Relaxed structures: CdS/InAs0.625P0.375 on InAs0.5625P0.4375(110)

Each layer is strained to the substrate's lattice, and an alloy is one quasirandom cell.

Bulk CdS, strained in its (110) plane (CdS), relaxed in r2SCAN+rVV10:
{"group": "Imm2", "cell": {"a": 4.044, "b": 4.241, "c": 5.998}, "sites": [["Cd", "2a", 0, 0, 0.2551], ["S", "2b", 0, 0.5, 0.4949]]}

Bulk InAs0.625P0.375, strained in its (110) plane (InAs0.625P0.375), relaxed in r2SCAN+rVV10:
{"group": "Pm", "cell": {"a": 8.482, "b": 8.511, "c": 11.996, "beta": 90.0}, "sites": [["As", "1a", 0.7478, 0, 0.6228], ["As", "1b", 0.2522, 0.5, 0.6233], ["As", "1b", 0.7476, 0.5, 0.623], ["As", "1b", 0.7487, 0.5, 0.1272], ["As", "2c", 0.0016, 0.2481, 0.3727], ["As", "2c", 0.002, 0.2482, 0.8773], ["As", "2c", 0.4982, 0.2482, 0.8772], ["In", "1a", 0.0002, 0, 0.0079], ["In", "1a", 0.0056, 0, 0.5018], ["In", "1a", 0.4944, 0, 0.4955], ["In", "1a", 0.4998, 0, 0.0062], ["In", "1b", 0.0001, 0.5, 0.4978], ["In", "1b", 0.0059, 0.5, 0.0039], ["In", "1b", 0.4944, 0.5, 0.0023], ["In", "1b", 0.4996, 0.5, 0.4916], ["In", "2c", 0.2507, 0.2442, 0.7468], ["In", "2c", 0.2551, 0.2497, 0.247], ["In", "2c", 0.7447, 0.2444, 0.2508], ["In", "2c", 0.7494, 0.2498, 0.7509], ["P", "1a", 0.2515, 0, 0.1273], ["P", "1a", 0.2523, 0, 0.6229], ["P", "1a", 0.7485, 0, 0.127], ["P", "1b", 0.2516, 0.5, 0.1276], ["P", "2c", 0.4981, 0.2483, 0.3732]]}

A superlattice of the two layers (20 As, 32 Cd, 32 In, 12 P and 32 S atoms), relaxed in r2SCAN:
128
Lattice="8.4825 0 0 0 11.996 0 0 0 33.1959" pbc="T T T"
Cd 4.241 5.983 0.877
S 2.137 4.45 0.995
S 6.347 4.451 0.971
Cd 0.002 5.922 0.98
S 2.129 10.41 0.973
S 6.355 10.412 0.981
Cd 0 11.904 0.974
Cd 4.242 11.911 0.997
S 0.001 1.42 3.043
Cd 2.124 2.856 3.015
Cd 6.36 2.857 2.996
S 4.24 7.406 3.015
Cd 2.122 8.842 3.009
Cd 6.361 8.837 3.013
S 4.242 1.421 3.062
S 0.001 7.412 3.061
S 2.121 4.419 5.035
S 6.362 4.416 5.022
Cd 4.242 5.86 5.044
S 2.12 10.415 5.025
S 6.363 10.413 5.028
Cd 0 5.856 5.074
Cd 0 11.86 5.063
Cd 4.242 11.854 5.072
S -0.001 1.425 7.083
S 4.242 1.425 7.086
Cd 2.121 2.867 7.064
Cd 6.361 2.869 7.057
S -0.001 7.425 7.086
S 4.242 7.42 7.071
Cd 2.121 8.865 7.057
Cd 6.361 8.867 7.064
S 2.122 4.426 9.087
S 6.361 4.424 9.085
Cd -0.001 5.864 9.105
Cd 4.242 5.87 9.105
S 2.121 10.418 9.084
S 6.361 10.416 9.096
Cd 4.242 11.86 9.105
Cd 8.482 11.861 9.106
S 0 1.42 11.135
S 4.241 1.419 11.131
Cd 2.121 2.862 11.106
Cd 6.361 2.86 11.105
S -0.001 7.414 11.135
S 4.241 7.41 11.148
Cd 2.121 8.851 11.102
Cd 6.361 8.853 11.12
S 2.12 4.412 13.127
S 6.36 4.409 13.128
Cd 8.478 5.842 13.148
S 2.119 10.408 13.117
S 6.363 10.406 13.141
Cd 4.242 11.833 13.134
Cd 8.481 11.841 13.146
Cd 4.243 5.846 13.175
S 4.249 1.417 15.156
S 8.473 1.414 15.183
Cd 2.122 2.907 15.205
Cd 6.359 2.921 15.214
S 4.255 7.448 15.198
S 8.466 7.448 15.155
Cd 2.117 8.917 15.2
Cd 6.363 8.969 15.269
As 2.133 4.574 17.212
As 6.349 4.568 17.241
As 2.125 10.541 17.24
In 4.28 0.013 17.278
In 8.439 0 17.308
In 8.481 6.056 17.29
P 6.353 10.552 17.253
In 4.242 6.096 17.367
As 4.256 1.596 19.363
As 8.466 1.596 19.386
In 2.122 3.116 19.378
In 6.358 3.164 19.445
P 4.257 7.642 19.404
As 8.468 7.648 19.365
In 2.165 9.116 19.435
In 6.319 9.163 19.39
In 4.242 0.044 21.479
In 8.481 0.019 21.492
As 2.139 4.64 21.51
P 6.342 4.642 21.522
In 8.436 6.094 21.481
In 4.287 6.168 21.508
P 2.134 10.587 21.518
P 6.348 10.586 21.515
As 4.256 1.587 23.597
As 8.467 1.587 23.602
In 2.125 3.101 23.631
In 6.356 3.148 23.59
P 4.257 7.635 23.613
As 8.469 7.637 23.599
In 2.165 9.1 23.592
In 6.319 9.144 23.629
In 4.288 0.086 25.74
In 8.431 0.067 25.741
In 0 6.133 25.741
In 4.245 6.208 25.742
P 6.348 10.584 25.749
As 2.141 4.633 25.759
As 6.343 4.63 25.763
As 2.13 10.588 25.76
As 4.258 1.584 27.886
As 8.465 1.584 27.881
In 2.125 3.098 27.889
In 6.356 3.149 27.939
P 4.258 7.64 27.868
As 8.47 7.641 27.88
In 2.166 9.107 27.934
In 6.321 9.152 27.874
In 0 0.037 30.005
In 4.243 0.06 30.016
As 2.139 4.649 30.006
P 6.344 4.646 30.013
In 8.437 6.107 30.001
In 4.287 6.177 29.97
P 2.134 10.596 30.017
P 6.351 10.595 29.996
In 6.357 3.071 32.02
In 2.16 9.022 32.02
In 6.327 9.038 32.019
As 8.471 1.549 32.141
In 2.125 3.035 32.065
P 4.251 7.582 32.094
As 4.253 1.546 32.162
As 8.477 7.57 32.159
